Relaxed surfaces of NiPd2Si3 (Pnma)

Miller indices refer to the conventional cell with roughly a = 5.5 Å, b = 3.4 Å, c = 17.9 Å. A slab's termination, or an adsorbate's site, needn't be the most stable one. Unless it was free, the lattice is the bulk crystal's, which may come from another functional.

A (013) slab (16 Ni, 32 Pd and 48 Si atoms), relaxed in r2SCAN:
96
Lattice="5.437 0 0 0 20.5736 0 0 0 25.2141" pbc="T T F"
Si 4.583 5.591 7.345
Si 3.573 15.878 7.345
Si 3.802 2.261 7.409
Si 3.601 9.24 7.36
Si 4.354 12.548 7.409
Si 4.555 19.527 7.36
Pd 2.736 7.068 8.095
Pd 5.419 17.355 8.095
Pd 2.716 0.267 8.168
Pd 0.002 10.554 8.168
Ni 5.422 3.597 8.274
Pd 2.781 4.273 8.338
Ni 2.734 13.884 8.274
Pd 5.375 14.56 8.338
Pd 5.398 7.76 8.363
Pd 2.758 18.046 8.363
Ni 5.353 0.937 8.533
Ni 2.802 11.224 8.533
Si 0.955 5.638 9.01
Si 1.764 15.924 9.01
Si 1.656 2.277 9.094
Si 1.802 9.206 9.06
Si 1.062 12.564 9.094
Si 0.916 19.493 9.06
Si 3.799 0.838 10.228
Si 4.484 4.191 10.207
Si 3.673 7.759 10.189
Si 4.356 11.125 10.228
Si 3.672 14.478 10.207
Si 4.482 18.046 10.189
Ni 0.04 2.207 10.957
Pd 2.695 5.639 10.974
Pd 0.039 9.121 11.03
Ni 2.679 12.494 10.957
Pd 0.023 15.926 10.974
Pd 2.68 19.408 11.03
Ni 2.756 9.705 11.213
Ni 5.4 19.992 11.213
Pd 2.737 2.757 11.313
Pd 5.428 6.267 11.277
Pd 5.419 13.044 11.313
Pd 2.728 16.553 11.277
Si 0.919 4.139 12.043
Si 1.799 14.426 12.043
Si 1.545 0.781 12.111
Si 1.835 7.74 12.112
Si 1.173 11.068 12.111
Si 0.884 18.026 12.112
Si 4.553 2.547 13.102
Si 4.264 9.505 13.103
Si 3.602 12.834 13.102
Si 3.892 19.792 13.103
Si 3.638 6.148 13.171
Si 4.518 16.435 13.171
Pd 2.709 4.02 13.937
Pd 0.018 7.529 13.901
Pd 0.009 14.307 13.937
Pd 2.7 17.816 13.901
Ni 0.037 0.582 14.001
Ni 2.681 10.869 14.001
Pd 2.758 1.166 14.184
Pd 5.414 4.648 14.24
Pd 5.398 11.453 14.184
Pd 2.742 14.935 14.24
Ni 2.758 8.08 14.257
Ni 5.397 18.366 14.257
Si 0.955 2.528 15.025
Si 1.765 6.096 15.007
Si 1.081 9.449 14.986
Si 1.764 12.815 15.025
Si 0.953 16.383 15.007
Si 1.638 19.736 14.986
Si 4.375 8.01 16.12
Si 3.781 18.297 16.12
Si 4.521 1.081 16.154
Si 3.673 4.649 16.204
Si 3.635 11.368 16.154
Si 4.482 14.936 16.204
Ni 2.635 9.349 16.681
Ni 0.084 19.636 16.681
Pd 2.679 2.527 16.851
Pd 0.062 6.014 16.876
Ni 2.703 6.69 16.94
Pd 0.039 12.814 16.851
Pd 2.656 16.301 16.876
Ni 0.016 16.976 16.94
Pd 5.435 10.02 17.046
Pd 2.721 20.307 17.046
Pd 0.018 3.219 17.119
Pd 2.701 13.506 17.119
Si 1.084 8.026 17.806
Si 1.635 18.312 17.806
Si 0.882 1.047 17.855
Si 1.865 4.695 17.869
Si 1.836 11.333 17.855
Si 0.854 14.982 17.869

A (012) slab (16 Ni, 32 Pd and 48 Si atoms), relaxed in r2SCAN:
96
Lattice="5.437 0 0 0 19.0944 0 0 0 27.8605" pbc="T T F"
Si 4.414 16.304 7.551
Si 3.57 12.475 7.882
Pd 2.536 17.753 8.008
Pd 5.416 14.07 8.325
Si 4.325 9.181 8.377
Pd 2.768 14.784 8.54
Ni 5.338 18.085 8.566
Si 1.255 0.79 8.657
Si 3.619 5.972 8.804
Pd 5.367 11.317 9.011
Si 0.98 16.241 9.037
Ni 2.723 10.62 9.058
Si 4.762 2.309 9.274
Pd 0.018 7.355 9.425
Si 1.747 12.76 9.473
Pd 2.762 3.901 9.746
Ni 2.806 8.042 9.765
Pd 5.409 4.611 9.959
Si 3.697 18.272 9.984
Si 1.051 9.465 10.116
Si 4.506 14.965 10.356
Pd 2.785 1.288 10.538
Si 1.793 6.09 10.453
Ni 0.018 0.529 10.692
Si 3.683 11.434 10.895
Si 0.958 2.721 11.115
Pd 2.668 16.359 11.059
Ni 5.41 17.031 11.067
Si 4.399 8.179 11.412
Pd 0.017 12.977 11.438
Pd 2.718 13.622 11.65
Si 3.706 4.827 11.795
Si 1.705 18.506 11.75
Ni 2.684 9.618 11.936
Pd 5.418 10.196 12.285
Si 0.837 15.211 12.267
Ni 2.752 6.881 12.433
Si 4.481 1.396 12.515
Pd 0.028 6.343 12.579
Si 1.813 11.652 12.746
Pd 2.696 2.921 13.003
Si 3.931 17.127 12.976
Pd 5.427 3.583 13.234
Si 1.318 8.393 13.382
Si 4.476 13.78 13.525
Ni 0.068 18.664 13.487
Si 1.865 5.187 13.796
Pd 2.769 0.093 13.86
Pd 2.668 15.314 14
Si 3.572 10.22 14.065
Si 0.961 1.627 14.335
Ni 5.369 15.837 14.373
Si 4.119 7.014 14.478
Pd 0.01 11.824 14.627
Pd 2.741 12.485 14.858
Si 1.506 17.374 14.885
Si 3.624 3.755 15.114
Pd 5.409 9.064 15.282
Si 0.956 14.011 15.345
Ni 2.685 8.526 15.427
Si 4.6 0.196 15.593
Pd 0.019 5.211 15.576
Ni 2.753 5.788 15.924
Si 1.731 10.58 16.065
Si 3.732 15.995 16.11
Pd 2.719 1.784 16.211
Pd 5.42 2.429 16.423
Si 1.038 7.228 16.448
Si 4.479 12.686 16.746
Ni 0.027 17.47 16.793
Pd 2.769 18.142 16.801
Si 1.754 3.973 16.965
Ni 5.419 14.878 17.169
Pd 2.652 14.119 17.323
Si 3.644 9.316 17.407
Si 0.931 0.442 17.505
Si 4.386 5.941 17.745
Pd 0.028 10.795 17.901
Si 1.74 16.23 17.876
Ni 2.631 7.364 18.095
Pd 2.675 11.506 18.115
Si 3.69 2.647 18.388
Pd 5.419 8.052 18.436
Si 0.675 13.098 18.587
Pd 0.07 4.09 18.849
Ni 2.715 4.787 18.802
Si 4.457 18.26 18.823
Si 1.818 9.435 19.057
Si 4.182 14.617 19.203
Pd 2.669 0.623 19.321
Ni 0.099 16.416 19.295
Pd 0.021 1.337 19.535
Si 1.112 6.226 19.484
Pd 2.901 16.748 19.853
Si 1.867 2.931 19.979
Si 1.023 18.197 20.31

A (112) slab (16 Ni, 32 Pd and 48 Si atoms), relaxed in r2SCAN:
96
Lattice="6.4263 0 0 -2.7739 18.7418 0 0 0 25.0602" pbc="T T F"
Pd 1.452 17.369 7.277
Pd 3.172 8.315 7.427
Si -0.833 16.4 7.42
Si 3.271 15.88 7.54
Si 2.412 0.062 7.674
Si 1.353 12.483 7.672
Pd 0.779 14.765 7.956
Pd 1.986 5.674 8.096
Si -1.017 13.068 8.191
Ni -0.153 10.907 8.324
Si 1.264 9.188 8.376
Si 4.16 10.224 8.384
Si -0.301 6.271 8.484
Ni 1.152 1.551 8.608
Ni -2.342 17.799 8.794
Ni -0.885 8.472 8.937
Pd 3.212 13.807 8.892
Si 2.049 3.541 9.072
Pd 4.379 4.522 9.063
Si 3.787 6.916 9.203
Si 5.931 2.736 9.414
Si 1.873 18.286 9.398
Pd 2.271 11.222 9.596
Pd 3.669 1.8 9.688
Pd -0.064 16.737 9.961
Pd 1.329 7.434 10.073
Si 3.908 15.925 10.062
Si 1.824 0.239 10.259
Si 1.513 14.961 10.322
Si -0.173 11.742 10.378
Pd 0.391 4.801 10.553
Pd -0.935 14.092 10.583
Ni 6.003 0.788 10.802
Ni 4.519 10.195 10.799
Si 3.775 12.436 11.013
Si -0.511 8.466 11.187
Si 2.291 9.383 11.181
Si 4.43 5.383 11.264
Ni 2.249 16.97 11.404
Ni 3.694 7.626 11.492
Pd 2.717 3.67 11.711
Pd 1.379 13.031 11.783
Si 0.328 2.774 11.919
Si 2.004 6.053 12.025
Si 4.29 1.771 12.1
Si 0.075 17.449 12.294
Pd 0.433 10.404 12.397
Pd 1.873 1.01 12.53
Pd -1.873 15.939 12.531
Pd -0.433 6.545 12.663
Si 3.577 18.242 12.766
Si 4.422 10.896 13.035
Si 2.137 15.178 12.96
Si -0.328 14.175 13.141
Pd 5.047 3.918 13.277
Pd 3.709 13.279 13.349
Ni 2.732 9.323 13.568
Ni 1.404 18.721 13.656
Si 1.996 11.566 13.797
Si 4.135 7.566 13.879
Si 0.511 8.483 13.873
Si 2.651 4.513 14.048
Ni 1.907 6.753 14.262
Ni 0.424 16.161 14.259
Pd 0.935 2.857 14.477
Pd -0.391 12.148 14.508
Si 4.913 1.988 14.739
Si 0.173 5.207 14.682
Si -1.824 16.71 14.801
Si 2.518 1.024 14.998
Pd -1.329 9.515 14.988
Pd 0.064 0.212 15.099
Pd 2.758 15.148 15.373
Pd 4.155 5.727 15.464
Si 0.495 14.213 15.646
Si 1.779 17.405 15.662
Si 2.639 10.033 15.857
Pd 2.047 12.427 15.997
Si 4.377 13.408 15.988
Ni 0.885 8.477 16.124
Pd 3.214 3.142 16.168
Ni -0.432 17.892 16.266
Ni -1.152 15.398 16.452
Si 0.301 10.678 16.576
Ni 0.153 6.042 16.737
Si 2.267 6.725 16.676
Si 5.162 7.761 16.684
Si 1.017 3.881 16.869
Pd 4.44 11.275 16.965
Pd 5.647 2.184 17.104
Si 5.074 4.465 17.388
Si -2.412 16.886 17.386
Si 3.155 1.069 17.52
Si 0.833 0.549 17.64
Pd 3.254 8.634 17.633
Pd 2.2 18.322 17.783

A (111) slab (16 Ni, 32 Pd and 48 Si atoms), relaxed in r2SCAN:
96
Lattice="6.4263 0 0 1.8262 18.0569 0 0 0 25.6148" pbc="T T F"
Pd 1.756 5.262 7.445
Pd 6.156 16.424 7.61
Si 6.714 9.532 7.726
Si 5.948 6.026 7.804
Si 3.867 15.457 7.914
Si 4.33 17.869 7.883
Ni 5.163 8.078 8.189
Pd 2.037 11.099 8.195
Si 1.533 14.99 8.152
Si 3.511 6.621 8.276
Ni 1.127 1.362 8.536
Pd 4.302 4.304 8.584
Si 6.201 11.716 8.739
Pd 5.522 13.971 8.68
Si 2.01 3.372 8.757
Pd 1.283 7.447 9.061
Ni 2.321 17.023 9.078
Si 5.916 2.649 9.211
Si 3.781 12.417 9.188
Ni 4.576 10.221 9.47
Pd 3.662 1.733 9.567
Si 6.553 17.54 9.64
Si 2.367 9.503 9.842
Pd 1.448 13.213 9.901
Pd 6.763 4.879 10.039
Si 5.943 8.581 10.224
Si 1.825 0.334 10.384
Pd 4.585 16.137 10.379
Ni 3.715 7.787 10.45
Si 4.405 5.552 10.602
Si 2.12 15.438 10.683
Ni 6.002 0.941 10.873
Pd 6.889 10.702 10.981
Si 6.145 14.47 11.087
Si 1.976 6.365 11.207
Pd 2.687 3.907 11.291
Pd 3.711 13.626 11.437
Si 4.435 11.26 11.492
Si 6.73 3.067 11.665
Pd 5.985 6.892 11.91
Ni 6.842 16.603 11.877
Si 4.27 2.102 11.967
Ni 2.714 9.789 12.236
Si 2.013 12.056 12.18
Pd 1.86 1.418 12.516
Si 4.65 17.164 12.598
Pd 5.024 4.379 12.823
Si 4.08 8.091 12.83
Si 6.946 9.035 12.785
Pd 6.002 12.747 12.791
Si 8.203 18.02 13.017
Pd 2.74 15.708 13.099
Si 2.587 5.07 13.435
Ni 1.886 7.338 13.379
Si 6.756 15.024 13.647
Ni 4.184 0.523 13.738
Pd 5.042 10.234 13.705
Si 4.297 14.059 13.95
Si 6.592 5.867 14.122
Pd 0.889 3.501 14.178
Pd 1.913 13.22 14.323
Si 2.624 10.761 14.408
Si 4.881 2.657 14.528
Pd 4.137 6.424 14.633
Ni 5.025 16.185 14.741
Si 2.48 1.688 14.931
Si 6.621 11.574 15.013
Pd 6.442 0.99 15.235
Ni 7.311 9.34 15.164
Si 2.775 16.792 15.231
Si 5.083 8.545 15.391
Pd 4.263 12.248 15.576
Pd 3.152 3.914 15.714
Si 2.233 7.623 15.772
Pd 7.365 15.393 16.048
Si 6.3 17.643 15.975
Ni 6.45 6.905 16.145
Si 0.819 4.709 16.427
Si 5.11 14.478 16.404
Ni 2.279 0.104 16.537
Pd 3.317 9.68 16.554
Pd 5.505 3.155 16.935
Si 4.826 5.41 16.876
Si 2.59 13.754 16.858
Pd 6.724 12.822 17.031
Ni 3.473 15.765 17.079
Si 1.089 10.505 17.338
Pd 2.563 6.028 17.42
Ni 5.864 9.049 17.426
Si 3.067 2.137 17.462
Si 0.733 1.669 17.7
Si 2.097 17.315 17.732
Si 5.079 11.101 17.811
Si 4.312 7.595 17.889
Pd 4.87 0.703 18.005
Pd 2.844 11.865 18.17
